Relaxed structures from a DFT study of Al substituting for Ru at the coincidence interface of RuAl(110) with Si-terminated 3C-SiC(111)

They can include metastable forms and reference structures, such as a clean host or a free molecule. Learned potentials proposed many of the starting structures, and made any amorphous part.

A slab (Al79C80Ru77Si80, net moment 19.9 μB), relaxed in r2SCAN with the first 66 atoms held:
316
Lattice="-8.9482 8.4365 0 -5.9655 -12.6547 0 0 0 33.66" pbc="T T F"
Si -3.815 -3.89 14.043
Si -0.074 -0.059 14.044
Si -10.504 2.497 14.022
Si -5.266 -9.76 14.102
Si -7.515 -7.658 14.121
Si -4.512 -6.818 14.068
Si -9.772 -5.571 14.098
Si -6.78 -4.674 14.054
Si -11.979 -3.455 14.092
Si -9.026 -2.583 14.074
Si -6.049 -1.75 14.074
Si -3.044 -0.958 14.117
Si -11.249 -0.465 14.066
Si -8.294 0.38 14.081
Si -5.274 1.254 14.079
Si -2.323 2.077 14.072
Si -7.533 3.328 14.097
Si -4.564 4.195 14.066
Si -9.776 5.386 14.07
Si -6.815 6.277 14.053
C -4.012 -8.504 14.644
C -8.513 -4.281 14.636
C -10.742 -2.168 14.622
C -6.299 4.602 14.642
C -7.003 -9.369 14.675
C -9.242 -7.257 14.709
C -3.278 -5.556 14.661
C -11.516 -5.171 14.701
C -5.529 -3.414 14.696
C -2.553 -2.675 14.686
C -7.768 -1.312 14.749
C -4.812 -0.457 14.726
C -10.011 0.809 14.672
C -7.011 1.589 14.706
C -4.04 2.533 14.726
C -9.258 3.713 14.658
C -8.579 6.693 14.696
C -6.235 -6.356 14.803
C -13.73 -3.068 14.751
C -1.851 0.372 14.762
Ru -6.372 -0.106 16.366
Ru -6.388 -4.475 16.504
Ru -9.369 -4.341 16.546
Ru -3.488 -0.151 16.487
Ru -0.463 -0.214 16.475
Ru -9.481 -8.559 16.567
Ru -6.478 -8.618 16.611
Ru -12.351 -4.352 16.628
Ru -3.326 -4.41 16.563
Ru -9.439 -0.077 16.608
Al -11.008 1.851 16.601
Al -7.975 -6.51 16.725
Al -10.937 -6.439 16.668
Al -4.968 -2.362 16.663
Al -13.923 -2.303 16.742
Al -2.024 -2.256 16.685
Al -10.909 -2.214 16.676
Al -7.884 -2.237 16.699
Ru -12.575 -0.149 16.739
Al -7.847 1.945 16.654
Al -4.851 2.02 16.721
Ru -6.439 4.141 16.685
Al -7.944 6.161 16.658
Al -7.885 -10.7 16.758
Al -4.991 -6.472 16.762
Ru -9.382 3.953 16.754
Si -5.339 -9.698 6.506
Si -7.563 -7.614 6.516
Si -4.584 -6.766 6.508
Si -9.772 -5.516 6.517
Si -6.808 -4.664 6.516
Si -3.834 -3.817 6.506
Si -9.021 -2.558 6.513
Si -6.063 -1.708 6.511
Si -3.092 -0.867 6.513
Si -11.297 -0.417 6.505
Si -0.132 -0.043 6.512
Si -8.303 0.399 6.507
Si -5.321 1.244 6.514
Si -2.345 2.087 6.516
Si -10.546 2.509 6.502
Si -7.563 3.347 6.508
Si -4.578 4.192 6.517
Si -9.808 5.454 6.509
Si -6.838 6.282 6.512
Si -12.039 -3.396 6.847
C -7.061 -9.309 7.135
C -4.078 -8.465 7.126
C -9.296 -7.202 7.14
C -6.314 -6.358 7.133
C -3.33 -5.513 7.117
C -11.532 -5.099 7.099
C -8.546 -4.248 7.138
C -5.564 -3.402 7.128
C -13.78 -2.98 7.09
C -2.586 -2.559 7.128
C -10.78 -2.133 7.093
C -7.798 -1.292 7.132
C -4.819 -0.448 7.133
C -1.842 0.394 7.137
C -10.039 0.814 7.122
C -7.056 1.657 7.125
C -4.073 2.503 7.138
C -9.296 3.764 7.121
C -6.313 4.609 7.131
C -8.556 6.716 7.134
Si -7.054 -9.308 9.035
Si -4.073 -8.467 9.031
Si -9.287 -7.206 9.04
Si -6.306 -6.364 9.035
Si -3.326 -5.519 9.017
Si -8.535 -4.254 9.042
Si -5.557 -3.409 9.027
Si -2.583 -2.567 9.027
Si -7.787 -1.298 9.031
Si -4.814 -0.454 9.033
Si -1.84 0.385 9.037
Si -10.036 0.813 9.023
Si -7.051 1.653 9.026
Si -4.067 2.498 9.039
Si -9.293 3.756 9.022
Si -6.313 4.6 9.03
Si -8.556 6.705 9.037
Si -11.528 -5.102 9.064
Si -13.775 -2.983 9.057
Si -10.773 -2.138 9.061
C -6.554 -11.006 9.648
C -11.027 -6.79 9.648
C -5.057 -5.105 9.64
C -13.269 -4.681 9.646
C -2.077 -4.261 9.637
C -12.514 -1.73 9.646
C -9.525 -0.883 9.638
C -11.771 1.224 9.636
C -8.784 2.065 9.641
C -5.802 2.912 9.648
C -8.044 5.014 9.648
C -8.781 -8.896 9.663
C -5.802 -8.059 9.659
C -8.041 -5.947 9.661
C -10.275 -3.838 9.659
C -7.288 -2.992 9.653
C -4.313 -2.146 9.653
C -1.337 -1.307 9.658
C -6.544 -0.036 9.657
C -3.565 0.803 9.663
Si -5.049 -5.112 11.534
Si -2.075 -4.268 11.533
Si -9.524 -0.886 11.546
Si -11.764 1.212 11.536
Si -8.777 2.057 11.541
Si -5.798 2.916 11.547
Si -6.544 -11.003 11.555
Si -8.778 -8.89 11.566
Si -5.791 -8.066 11.566
Si -11.028 -6.793 11.555
Si -8.032 -5.955 11.563
Si -13.264 -4.684 11.552
Si -10.27 -3.843 11.575
Si -7.284 -2.996 11.551
Si -4.31 -2.155 11.552
Si -12.502 -1.735 11.56
Si -1.335 -1.32 11.559
Si -6.543 -0.034 11.559
Si -3.561 0.801 11.564
Si -8.044 5.002 11.55
C -3.81 -3.849 12.146
C -11.251 -0.473 12.145
C -10.515 2.471 12.135
C -5.283 -9.77 12.176
C -7.514 -7.635 12.197
C -4.548 -6.798 12.164
C -9.774 -5.544 12.182
C -6.776 -4.696 12.16
C -12.014 -3.437 12.172
C -9.008 -2.576 12.166
C -6.039 -1.73 12.176
C -3.068 -0.897 12.2
C -0.092 -0.046 12.161
C -8.276 0.367 12.166
C -5.286 1.23 12.178
C -2.311 2.06 12.175
C -7.527 3.307 12.17
C -4.55 4.178 12.155
C -9.775 5.424 12.16
C -6.808 6.278 12.154
Ru -6.448 -10.722 18.743
Al -7.958 -8.583 18.704
Ru -12.399 -6.478 18.738
Ru -3.46 -6.511 18.744
Ru -9.442 -6.444 18.728
Al -13.894 -4.377 18.741
Al -7.913 -4.359 18.678
Al -4.935 -4.38 18.678
Ru -9.407 -2.26 18.696
Ru -6.422 -2.256 18.674
Ru -12.409 -2.233 18.723
Ru -3.476 -2.239 18.697
Al -10.872 -0.156 18.747
Al -4.963 -0.155 18.698
Al -1.943 -0.174 18.726
Al -7.912 -0.147 18.706
Ru -3.437 1.927 18.741
Ru -9.439 1.998 18.666
Ru -6.419 1.952 18.693
Al -4.902 4.068 18.748
Ru -9.421 6.146 18.677
Al -5.022 -8.595 18.827
Ru -6.462 -6.477 18.765
Al -10.94 -4.344 18.76
Al -10.989 4.076 18.793
Al -7.885 4.07 18.831
Ru -9.411 -8.588 20.84
Al -7.942 -6.466 20.844
Ru -9.416 -4.357 20.834
Ru -6.437 -4.358 20.815
Ru -3.488 -4.372 20.845
Al -13.899 -2.259 20.843
Al -10.907 -2.252 20.828
Al -7.924 -2.251 20.82
Al -4.952 -2.253 20.831
Al -1.977 -2.269 20.812
Ru -3.456 -0.162 20.833
Ru -0.47 -0.168 20.833
Ru -9.411 -0.14 20.825
Ru -6.438 -0.15 20.818
Al -10.907 1.961 20.837
Al -7.936 1.962 20.813
Al -4.947 1.951 20.836
Ru -9.431 4.065 20.85
Al -7.923 6.165 20.837
Al -7.929 -10.717 20.857
Ru -6.477 -8.593 20.868
Al -10.92 -6.474 20.85
Al -4.96 -6.487 20.861
Ru -12.411 -4.366 20.85
Ru -12.403 -0.145 20.86
Ru -6.417 4.056 20.857
Ru -9.408 -6.473 22.942
Al -7.93 -4.358 22.943
Ru -9.426 -2.254 22.949
Al -7.928 -0.154 22.934
Al -4.943 -0.157 22.938
Al -1.967 -0.15 22.942
Al -10.907 -0.146 22.941
Ru -6.441 1.946 22.946
Ru -3.468 1.953 22.949
Al -10.918 4.053 22.948
Ru -9.447 6.169 22.93
Ru -6.432 -10.701 22.954
Al -7.943 -8.596 22.97
Al -4.964 -8.584 22.952
Ru -12.406 -6.478 22.964
Ru -6.456 -6.475 22.976
Ru -3.465 -6.479 22.964
Al -13.895 -4.375 22.955
Al -10.918 -4.366 22.952
Al -4.962 -4.373 22.956
Ru -12.405 -2.251 22.95
Ru -6.435 -2.26 22.953
Ru -3.451 -2.27 22.964
Ru -9.413 1.954 22.953
Al -7.921 4.066 22.951
Al -4.947 4.07 22.96
Al -7.935 -10.699 25.029
Al -10.87 -6.475 24.979
Ru -9.435 -4.355 25.042
Ru -6.45 -4.367 25.046
Ru -3.45 -4.373 25.041
Ru -9.422 -0.153 25.033
Ru -6.43 -0.162 25.03
Ru -3.447 -0.164 25.042
Ru -12.417 -0.142 25.034
Ru -0.47 -0.147 25.041
Ru -9.41 4.052 25.042
Al -7.982 6.173 24.973
Ru -9.437 -8.595 25.051
Ru -6.455 -8.581 25.054
Al -7.971 -6.47 25.1
Al -4.968 -6.471 25.082
Ru -12.412 -4.397 25.112
Al -13.905 -2.25 25.061
Al -10.922 -2.252 25.067
Al -7.93 -2.26 25.058
Al -4.936 -2.271 25.077
Al -1.932 -2.271 25.091
Al -7.919 1.947 25.066
Al -4.945 1.945 25.057
Al -10.913 1.956 25.059
Ru -6.437 4.097 25.114
Ru -6.505 -10.635 27.145
Al -7.992 -8.517 27.14
Al -4.979 -8.541 27.139
Ru -3.456 -6.466 27.149
Al -7.98 -4.374 27.133
Al -4.948 -4.371 27.126
Al -13.972 -4.233 27.143
Al -10.875 -4.221 27.143
Al -10.936 -0.151 27.124
Al -7.91 -0.158 27.123
Al -4.918 -0.199 27.131
Al -1.912 -0.22 27.129
Ru -3.396 1.898 27.145
Al -7.974 3.918 27.143
Al -4.881 3.93 27.15
Al -10.869 4.072 27.127
Al -12.41 -6.479 27.25
Ru -9.641 -6.462 27.188
Ru -6.487 -6.45 27.172
Ru -6.44 -2.276 27.151
Ru -3.414 -2.288 27.166
Ru -12.437 -2.202 27.157
Ru -9.4 -2.209 27.159
Ru -9.445 1.904 27.155
Ru -6.411 1.894 27.156
Ru -9.211 6.161 27.183

A slab (Al79C80Ru77Si80, net moment 17.1 μB), relaxed in r2SCAN with the first 66 atoms held:
316
Lattice="-8.9482 8.4365 0 -5.9655 -12.6547 0 0 0 33.66" pbc="T T F"
Si -3.815 -3.89 14.043
Si -0.074 -0.059 14.044
Si -10.504 2.497 14.022
Si -5.266 -9.76 14.102
Si -7.515 -7.658 14.121
Si -4.512 -6.818 14.068
Si -9.772 -5.571 14.098
Si -6.78 -4.674 14.054
Si -11.979 -3.455 14.092
Si -9.026 -2.583 14.074
Si -6.049 -1.75 14.074
Si -3.044 -0.958 14.117
Si -11.249 -0.465 14.066
Si -8.294 0.38 14.081
Si -5.274 1.254 14.079
Si -2.323 2.077 14.072
Si -7.533 3.328 14.097
Si -4.564 4.195 14.066
Si -9.776 5.386 14.07
Si -6.815 6.277 14.053
C -4.012 -8.504 14.644
C -8.513 -4.281 14.636
C -10.742 -2.168 14.622
C -6.299 4.602 14.642
C -7.003 -9.369 14.675
C -9.242 -7.257 14.709
C -3.278 -5.556 14.661
C -11.516 -5.171 14.701
C -5.529 -3.414 14.696
C -2.553 -2.675 14.686
C -7.768 -1.312 14.749
C -4.812 -0.457 14.726
C -10.011 0.809 14.672
C -7.011 1.589 14.706
C -4.04 2.533 14.726
C -9.258 3.713 14.658
C -8.579 6.693 14.696
C -6.235 -6.356 14.803
C -13.73 -3.068 14.751
C -1.851 0.372 14.762
Ru -6.372 -0.106 16.366
Ru -6.388 -4.475 16.504
Ru -9.369 -4.341 16.546
Ru -3.488 -0.151 16.487
Ru -0.463 -0.214 16.475
Ru -9.481 -8.559 16.567
Ru -6.478 -8.618 16.611
Ru -12.351 -4.352 16.628
Ru -3.326 -4.41 16.563
Ru -9.439 -0.077 16.608
Al -11.008 1.851 16.601
Al -7.975 -6.51 16.725
Al -10.937 -6.439 16.668
Al -4.968 -2.362 16.663
Al -13.923 -2.303 16.742
Al -2.024 -2.256 16.685
Al -10.909 -2.214 16.676
Al -7.884 -2.237 16.699
Ru -12.575 -0.149 16.739
Al -7.847 1.945 16.654
Al -4.851 2.02 16.721
Ru -6.439 4.141 16.685
Al -7.944 6.161 16.658
Al -7.885 -10.7 16.758
Al -4.991 -6.472 16.762
Ru -9.382 3.953 16.754
Al -11.042 -6.828 4.705
Si -5.339 -9.699 6.508
Si -4.586 -6.767 6.509
Si -9.793 -5.524 6.465
Si -6.809 -4.663 6.51
Si -3.834 -3.818 6.506
Si -9.025 -2.557 6.505
Si -6.064 -1.709 6.511
Si -3.091 -0.868 6.513
Si -11.297 -0.42 6.508
Si -0.129 -0.041 6.503
Si -8.304 0.401 6.507
Si -5.322 1.239 6.508
Si -2.341 2.083 6.51
Si -10.544 2.509 6.502
Si -7.549 3.362 6.548
Si -4.578 4.198 6.504
Si -9.809 5.455 6.502
Si -6.817 6.288 6.466
Si -7.582 -7.61 6.553
Si -12.036 -3.407 6.866
C -7.063 -9.31 7.135
C -4.079 -8.464 7.127
C -6.316 -6.357 7.132
C -3.33 -5.514 7.115
C -8.553 -4.255 7.108
C -5.565 -3.403 7.126
C -13.78 -2.979 7.091
C -2.586 -2.56 7.126
C -10.781 -2.133 7.093
C -7.799 -1.292 7.128
C -4.82 -0.45 7.131
C -1.84 0.392 7.134
C -10.039 0.814 7.123
C -7.054 1.658 7.124
C -4.073 2.502 7.114
C -9.296 3.767 7.119
C -8.547 6.714 7.103
C -9.297 -7.199 7.182
C -11.533 -5.098 7.163
C -6.312 4.613 7.174
Si -7.057 -9.308 9.038
Si -4.073 -8.468 9.032
Si -6.309 -6.363 9.037
Si -3.326 -5.519 9.017
Si -8.542 -4.259 9.026
Si -5.558 -3.409 9.025
Si -2.582 -2.567 9.025
Si -7.789 -1.299 9.029
Si -4.814 -0.454 9.032
Si -1.839 0.384 9.033
Si -10.035 0.813 9.023
Si -7.048 1.654 9.028
Si -4.068 2.502 9.03
Si -9.292 3.759 9.024
Si -6.311 4.604 9.046
Si -8.548 6.704 9.021
Si -9.289 -7.204 9.054
Si -11.527 -5.103 9.074
Si -13.775 -2.986 9.058
Si -10.772 -2.141 9.061
C -6.555 -11.006 9.649
C -5.057 -5.105 9.64
C -2.078 -4.261 9.637
C -7.292 -2.996 9.645
C -12.514 -1.731 9.647
C -1.333 -1.308 9.65
C -9.524 -0.883 9.638
C -11.771 1.224 9.637
C -8.783 2.066 9.641
C -8.782 -8.898 9.668
C -5.803 -8.059 9.659
C -11.027 -6.789 9.67
C -8.04 -5.945 9.666
C -13.273 -4.682 9.653
C -10.272 -3.837 9.666
C -4.313 -2.146 9.652
C -6.545 -0.038 9.656
C -3.565 0.805 9.657
C -5.8 2.911 9.652
C -8.047 5.016 9.653
Si -5.049 -5.112 11.534
Si -2.075 -4.268 11.533
Si -7.285 -2.997 11.547
Si -9.523 -0.886 11.545
Si -11.764 1.212 11.535
Si -8.776 2.058 11.541
Si -5.796 2.914 11.548
Si -6.545 -11.004 11.555
Si -8.779 -8.892 11.568
Si -5.791 -8.066 11.566
Si -11.028 -6.793 11.563
Si -8.032 -5.953 11.564
Si -13.267 -4.685 11.553
Si -10.268 -3.842 11.575
Si -4.31 -2.156 11.55
Si -12.502 -1.736 11.56
Si -1.333 -1.32 11.554
Si -6.543 -0.035 11.558
Si -3.561 0.801 11.56
Si -8.046 5.004 11.551
C -3.81 -3.849 12.146
C -11.251 -0.473 12.145
C -10.515 2.471 12.135
C -5.283 -9.77 12.177
C -7.514 -7.635 12.198
C -4.548 -6.798 12.165
C -9.772 -5.542 12.188
C -6.776 -4.695 12.162
C -12.014 -3.437 12.174
C -9.007 -2.575 12.168
C -6.04 -1.731 12.175
C -3.067 -0.897 12.198
C -0.094 -0.046 12.163
C -8.275 0.367 12.167
C -5.286 1.228 12.18
C -2.311 2.059 12.178
C -7.527 3.308 12.171
C -4.549 4.176 12.16
C -9.777 5.424 12.162
C -6.81 6.278 12.16
Ru -6.447 -10.723 18.744
Al -7.959 -8.584 18.705
Ru -12.399 -6.478 18.74
Ru -3.458 -6.511 18.739
Ru -9.442 -6.444 18.729
Al -13.894 -4.378 18.744
Al -7.915 -4.359 18.678
Al -4.935 -4.379 18.676
Ru -9.409 -2.261 18.697
Ru -6.423 -2.256 18.671
Ru -12.409 -2.236 18.724
Ru -3.475 -2.238 18.696
Al -10.872 -0.157 18.746
Al -4.964 -0.154 18.697
Al -1.942 -0.174 18.728
Al -7.912 -0.147 18.704
Ru -3.438 1.927 18.742
Ru -9.437 1.998 18.668
Ru -6.419 1.954 18.695
Ru -9.421 6.147 18.678
Al -5.02 -8.595 18.826
Ru -6.463 -6.478 18.764
Al -10.941 -4.346 18.761
Al -10.986 4.076 18.791
Al -7.885 4.071 18.832
Al -4.901 4.068 18.75
Ru -9.411 -8.588 20.843
Al -7.949 -6.468 20.848
Ru -9.417 -4.358 20.836
Ru -6.438 -4.361 20.809
Ru -3.486 -4.37 20.839
Al -13.896 -2.261 20.849
Al -10.909 -2.255 20.833
Al -7.922 -2.252 20.815
Al -4.96 -2.252 20.821
Al -1.971 -2.267 20.815
Ru -3.459 -0.16 20.831
Ru -0.47 -0.167 20.837
Ru -9.411 -0.14 20.823
Ru -6.441 -0.145 20.817
Al -10.908 1.961 20.832
Al -7.933 1.965 20.817
Al -4.949 1.954 20.842
Al -7.922 6.166 20.841
Al -7.929 -10.716 20.857
Ru -6.474 -8.595 20.866
Al -10.921 -6.474 20.856
Al -4.95 -6.488 20.852
Ru -12.411 -4.371 20.855
Ru -12.399 -0.152 20.859
Ru -9.431 4.067 20.851
Ru -6.417 4.062 20.861
Al -4.954 -8.591 22.948
Al -7.924 -4.367 22.937
Al -4.962 -4.372 22.943
Ru -9.419 -2.258 22.948
Ru -6.441 -2.257 22.948
Ru -3.465 -2.264 22.94
Al -10.904 -0.15 22.942
Al -4.952 -0.15 22.934
Al -1.971 -0.153 22.94
Al -7.93 -0.148 22.935
Al -10.924 4.063 22.941
Ru -9.432 6.171 22.94
Ru -6.436 -10.703 22.959
Al -7.94 -8.593 22.968
Ru -12.406 -6.478 22.992
Ru -9.421 -6.475 22.953
Ru -6.443 -6.48 22.953
Ru -3.458 -6.48 22.958
Al -13.894 -4.378 22.962
Al -10.913 -4.372 22.956
Ru -12.401 -2.259 22.957
Ru -9.42 1.959 22.951
Ru -6.443 1.954 22.952
Ru -3.463 1.956 22.954
Al -7.924 4.071 22.954
Al -4.948 4.072 22.966
Ru -9.424 -8.582 25.047
Ru -6.44 -8.589 25.048
Al -7.927 -6.475 25.049
Ru -9.415 -4.369 25.037
Ru -6.437 -4.367 25.038
Ru -3.463 -4.372 25.034
Al -1.976 -2.264 25.037
Ru -12.41 -0.153 25.035
Ru -9.421 -0.152 25.042
Ru -3.461 -0.153 25.037
Ru -0.482 -0.158 25.037
Ru -6.436 -0.15 25.031
Ru -9.429 4.068 25.036
Al -7.934 -10.697 25.056
Al -10.895 -6.475 25.059
Al -4.956 -6.48 25.062
Ru -12.403 -4.375 25.102
Al -13.909 -2.259 25.063
Al -10.9 -2.255 25.064
Al -7.926 -2.257 25.06
Al -4.947 -2.261 25.056
Al -10.917 1.955 25.06
Al -7.94 1.953 25.062
Al -4.94 1.956 25.058
Ru -6.444 4.076 25.104
Al -7.956 6.176 25.05
Al -7.93 -8.598 27.129
Al -4.952 -8.591 27.127
Ru -9.389 -6.468 27.132
Al -4.948 -4.371 27.121
Al -13.962 -4.335 27.112
Al -10.844 -4.312 27.115
Al -7.917 -4.334 27.123
Ru -12.415 -2.283 27.145
Ru -3.445 -2.263 27.147
Al -10.936 -0.166 27.128
Al -7.907 -0.141 27.127
Al -4.946 -0.149 27.122
Al -1.972 -0.137 27.12
Ru -6.432 1.975 27.144
Al -10.93 4.03 27.117
Al -8.004 4.009 27.113
Al -4.891 4.034 27.117
Ru -9.464 6.169 27.123
Ru -6.454 -10.684 27.162
Ru -6.452 -6.474 27.156
Ru -3.474 -6.49 27.153
Ru -6.421 -2.252 27.154
Ru -9.399 -2.229 27.161
Ru -9.444 1.924 27.156
Ru -3.447 1.947 27.161
